Relaxed structures from a DFT study of ScCl3 adsorbed on Al/Sc-terminated Al3Sc(111)

They can include metastable forms and reference structures, such as a clean host or a free molecule. Learned potentials proposed many of the starting structures, and made any amorphous part.

A slab (Al48Cl3Sc17), relaxed in rev-vdW-DF2 with the first 32 atoms held:
68
Lattice="11.5808 0 0 -5.7904 10.0292 0 0 0 22.5" pbc="T T F"
Sc 0 0 6
Al 2.895 0 6
Sc 5.79 0 6
Al 8.686 0 6
Al -1.448 2.507 6
Al 1.448 2.507 6
Al 4.343 2.507 6
Al 7.238 2.507 6
Sc -2.895 5.015 6
Al 0 5.015 6
Sc 2.895 5.015 6
Al 5.79 5.015 6
Al -4.343 7.522 6
Al -1.448 7.522 6
Al 1.448 7.522 6
Al 4.343 7.522 6
Al 1.448 0.836 8.364
Al 4.343 0.836 8.364
Al 7.238 0.836 8.364
Al 10.133 0.836 8.364
Sc 0 3.343 8.364
Al 2.895 3.343 8.364
Sc 5.79 3.343 8.364
Al 8.686 3.343 8.364
Al -1.448 5.85 8.364
Al 1.448 5.85 8.364
Al 4.343 5.85 8.364
Al 7.238 5.85 8.364
Sc -2.895 8.358 8.364
Al 0 8.358 8.364
Sc 2.895 8.358 8.364
Al 5.79 8.358 8.364
Sc 2.875 1.665 10.684
Al 5.788 1.665 10.743
Sc 8.695 1.666 10.678
Al 4.328 4.187 10.743
Al 7.242 4.185 10.743
Sc -0.004 6.689 10.715
Sc 5.786 6.707 10.684
Al -0.005 1.722 10.769
Al -1.431 4.19 10.822
Al 1.419 4.186 10.832
Al -2.881 6.705 10.825
Al 2.874 6.708 10.832
Al -4.309 9.174 10.763
Al -1.456 9.172 10.825
Al 1.446 9.174 10.822
Al 4.296 9.173 10.769
Al 4.336 2.513 12.961
Al 7.247 2.502 12.969
Al 5.782 5.018 12.961
Sc 11.576 0.003 13.057
Al -1.407 2.502 13.181
Al 1.397 2.494 13.195
Al -4.334 7.575 13.187
Al 4.329 7.573 13.195
Al -2.937 9.995 13.186
Al 2.92 9.997 13.182
Al -0.013 5.003 13.288
Al -1.454 7.526 13.303
Al 1.451 7.539 13.288
Sc 5.787 0.088 13.383
Sc 2.966 4.974 13.393
Sc 8.608 4.973 13.383
Sc 5.789 3.344 15.283
Cl 5.772 0.928 15.868
Cl 3.695 4.554 15.866
Cl 7.874 4.564 15.868

A slab (Al48Cl3Sc17), relaxed in rev-vdW-DF2 with the first 32 atoms held:
68
Lattice="11.5808 0 0 -5.7904 10.0292 0 0 0 22.5" pbc="T T F"
Sc 0 0 6
Al 2.895 0 6
Sc 5.79 0 6
Al 8.686 0 6
Al -1.448 2.507 6
Al 1.448 2.507 6
Al 4.343 2.507 6
Al 7.238 2.507 6
Sc -2.895 5.015 6
Al 0 5.015 6
Sc 2.895 5.015 6
Al 5.79 5.015 6
Al -4.343 7.522 6
Al -1.448 7.522 6
Al 1.448 7.522 6
Al 4.343 7.522 6
Al 1.448 0.836 8.364
Al 4.343 0.836 8.364
Al 7.238 0.836 8.364
Al 10.133 0.836 8.364
Sc 0 3.343 8.364
Al 2.895 3.343 8.364
Sc 5.79 3.343 8.364
Al 8.686 3.343 8.364
Al -1.448 5.85 8.364
Al 1.448 5.85 8.364
Al 4.343 5.85 8.364
Al 7.238 5.85 8.364
Sc -2.895 8.358 8.364
Al 0 8.358 8.364
Sc 2.895 8.358 8.364
Al 5.79 8.358 8.364
Sc 2.893 1.675 10.682
Sc 8.68 1.675 10.688
Sc -0.004 6.688 10.664
Sc 5.786 6.687 10.682
Al -0.003 1.72 10.764
Al -1.469 4.173 10.783
Al 1.46 4.171 10.787
Al -2.915 6.683 10.786
Al 2.908 6.68 10.787
Al -4.31 9.175 10.76
Al -1.455 9.212 10.786
Al 1.442 9.216 10.783
Al 4.3 9.172 10.764
Al 5.787 1.698 10.864
Al 4.353 4.173 10.854
Al 7.214 4.169 10.864
Sc 11.576 0.003 13.042
Al -0.007 4.881 12.985
Al -1.571 7.594 12.99
Al 1.56 7.595 12.985
Al 2.845 0.001 13.188
Al 8.711 -0.001 13.194
Al -1.434 2.486 13.194
Al 1.434 2.47 13.199
Al 4.369 7.553 13.199
Al 7.212 7.565 13.188
Al 4.347 2.525 13.267
Al 7.223 2.516 13.289
Al 5.778 5.002 13.267
Sc -2.819 5.063 13.392
Sc 2.809 5.065 13.398
Sc -0.004 9.94 13.392
Sc -0.007 6.69 15.204
Cl -2.08 5.482 15.855
Cl 2.073 5.49 15.854
Cl 0.003 9.089 15.855
